Relaxed structures: Pt(001) on Ga2O3(010) (β-gallia structure)

The metal film is strained to fit the substrate, and the learned potential PET-MAD placed it. DFT then relaxed the substrate's upper half and the film's two nearest planes, with the rest of the film rigid.

The substrate's slab alone (48 Ga and 72 O atoms), relaxed in r2SCAN+rVV10:
120
Lattice="-2.7359 11.2608 0 -12.2022 0 0 0 0 26.7756" pbc="T T F"
O -3.879 0.575 5.5
O -0.398 1.412 5.524
O -13.172 4.216 5.524
O -9.691 5.052 5.501
O -5.247 6.205 5.5
O -1.765 7.042 5.524
O -14.54 9.847 5.524
O -11.059 10.683 5.501
O -8.747 2.581 5.566
O -4.823 3.044 5.566
O -10.115 8.211 5.566
O -6.191 8.674 5.566
Ga -2.08 0.945 5.849
Ga -7.867 1.117 5.842
Ga -5.7 4.509 5.843
Ga -11.49 4.684 5.85
Ga -3.448 6.575 5.849
Ga -9.235 6.748 5.842
Ga -7.068 10.139 5.843
Ga -12.858 10.314 5.85
Ga -11.604 1.645 7.02
Ga -1.965 3.984 7.02
Ga -12.972 7.275 7.02
Ga -3.333 9.615 7.02
O -6.508 1.296 7.074
Ga -4.653 1.963 7.068
Ga -8.916 3.665 7.067
O -7.061 4.332 7.073
O -7.876 6.926 7.074
Ga -6.021 7.594 7.068
Ga -10.284 9.295 7.067
O -8.429 9.963 7.073
O -10.246 0.399 7.186
O -2.647 2.23 7.177
O -10.922 3.399 7.177
O -3.324 5.229 7.186
O -11.614 6.03 7.186
O -4.015 7.861 7.177
O -12.29 9.029 7.177
O -4.692 10.86 7.186
O -4.141 0.622 8.649
Ga -2.152 0.874 8.649
Ga -7.489 1.15 8.649
O -12.513 1.46 8.649
O -8.727 2.498 8.649
O -4.843 3.133 8.649
O -1.057 4.171 8.649
Ga -6.082 4.481 8.649
Ga -11.418 4.756 8.649
O -9.429 5.008 8.649
O -5.509 6.252 8.649
Ga -3.52 6.505 8.649
Ga -8.857 6.78 8.649
O -13.881 7.09 8.649
O -10.095 8.128 8.649
O -6.211 8.763 8.649
O -2.425 9.801 8.649
Ga -7.45 10.111 8.649
Ga -12.786 10.386 8.649
O -10.797 10.639 8.649
Ga -11.514 1.659 10.142
Ga -4.63 1.939 10.11
Ga -8.941 3.692 10.109
Ga -2.055 3.969 10.142
Ga -12.882 7.289 10.142
Ga -5.998 7.569 10.11
Ga -10.309 9.322 10.109
Ga -3.423 9.6 10.142
O -10.326 0.269 10.191
O -6.466 1.36 10.161
O -2.642 2.198 10.19
O -10.929 3.432 10.19
O -7.104 4.27 10.161
O -3.245 5.36 10.191
O -11.694 5.899 10.191
O -7.834 6.99 10.161
O -4.01 7.828 10.19
O -12.297 9.062 10.19
O -8.472 9.9 10.161
O -4.613 10.991 10.191
O -4.137 0.576 11.61
O -8.741 2.419 11.593
O -4.829 3.21 11.594
O -9.433 5.053 11.609
O -5.505 6.206 11.61
O -10.109 8.049 11.593
O -6.197 8.841 11.594
O -10.801 10.683 11.609
O -12.474 1.526 11.739
O -1.097 4.102 11.741
O -13.842 7.157 11.739
O -2.465 9.733 11.741
Ga -2.127 0.873 11.776
Ga -7.39 1.171 11.786
Ga -6.181 4.458 11.786
Ga -11.444 4.754 11.776
Ga -3.495 6.504 11.776
Ga -8.758 6.801 11.786
Ga -7.549 10.088 11.786
Ga -12.812 10.384 11.776
Ga -4.712 1.861 12.923
Ga -8.859 3.767 12.923
Ga -6.08 7.492 12.923
Ga -10.227 9.397 12.923
Ga -11.105 1.698 12.951
Ga -2.467 3.93 12.951
Ga -12.473 7.329 12.951
Ga -3.835 9.56 12.951
O -10.227 0.24 13.257
O -6.391 1.404 13.276
O -2.911 2.227 13.282
O -10.661 3.402 13.281
O -7.181 4.226 13.276
O -3.342 5.389 13.257
O -11.595 5.87 13.257
O -7.758 7.034 13.276
O -4.279 7.857 13.282
O -12.029 9.032 13.281
O -8.549 9.857 13.276
O -4.71 11.019 13.257

The strained film alone (72 Pt atoms), relaxed in r2SCAN+rVV10:
72
Lattice="-2.7359 11.2608 0 -12.2022 0 0 0 0 26.7756" pbc="T T F"
Pt -11.663 0.267 15.571
Pt -5.562 0.267 15.571
Pt -9.255 1.518 15.571
Pt -3.154 1.518 15.571
Pt -6.847 2.769 15.571
Pt -0.746 2.769 15.571
Pt -10.541 4.02 15.571
Pt -4.44 4.02 15.571
Pt -8.133 5.271 15.571
Pt -2.032 5.271 15.571
Pt -11.827 6.523 15.571
Pt -5.726 6.523 15.571
Pt -9.419 7.774 15.571
Pt -3.318 7.774 15.571
Pt -13.113 9.025 15.571
Pt -7.012 9.025 15.571
Pt -10.705 10.276 15.571
Pt -4.604 10.276 15.571
Pt -7.408 0.894 17.495
Pt -1.307 0.894 17.495
Pt -11.101 2.145 17.495
Pt -5 2.145 17.495
Pt -8.694 3.396 17.495
Pt -2.593 3.396 17.495
Pt -12.387 4.647 17.495
Pt -6.286 4.647 17.495
Pt -9.98 5.899 17.495
Pt -3.879 5.899 17.495
Pt -13.673 7.15 17.495
Pt -7.572 7.15 17.495
Pt -11.266 8.401 17.495
Pt -5.165 8.401 17.495
Pt -8.858 9.652 17.495
Pt -2.757 9.652 17.495
Pt -12.552 10.903 17.495
Pt -6.45 10.903 17.495
Pt -11.661 0.271 19.447
Pt -5.56 0.271 19.447
Pt -9.253 1.522 19.447
Pt -3.152 1.522 19.447
Pt -6.846 2.773 19.447
Pt -0.745 2.773 19.447
Pt -10.539 4.025 19.447
Pt -4.438 4.025 19.447
Pt -8.132 5.276 19.447
Pt -2.031 5.276 19.447
Pt -11.825 6.527 19.447
Pt -5.724 6.527 19.447
Pt -9.418 7.778 19.447
Pt -3.316 7.778 19.447
Pt -13.111 9.029 19.447
Pt -7.01 9.029 19.447
Pt -10.704 10.281 19.447
Pt -4.602 10.281 19.447
Pt -7.407 0.897 21.41
Pt -1.306 0.897 21.41
Pt -11.1 2.148 21.41
Pt -4.999 2.148 21.41
Pt -8.693 3.399 21.41
Pt -2.591 3.399 21.41
Pt -12.386 4.65 21.41
Pt -6.285 4.65 21.41
Pt -9.979 5.901 21.41
Pt -3.877 5.901 21.41
Pt -13.672 7.153 21.41
Pt -7.571 7.153 21.41
Pt -11.264 8.404 21.41
Pt -5.163 8.404 21.41
Pt -8.857 9.655 21.41
Pt -2.756 9.655 21.41
Pt -12.55 10.906 21.41
Pt -6.449 10.906 21.41
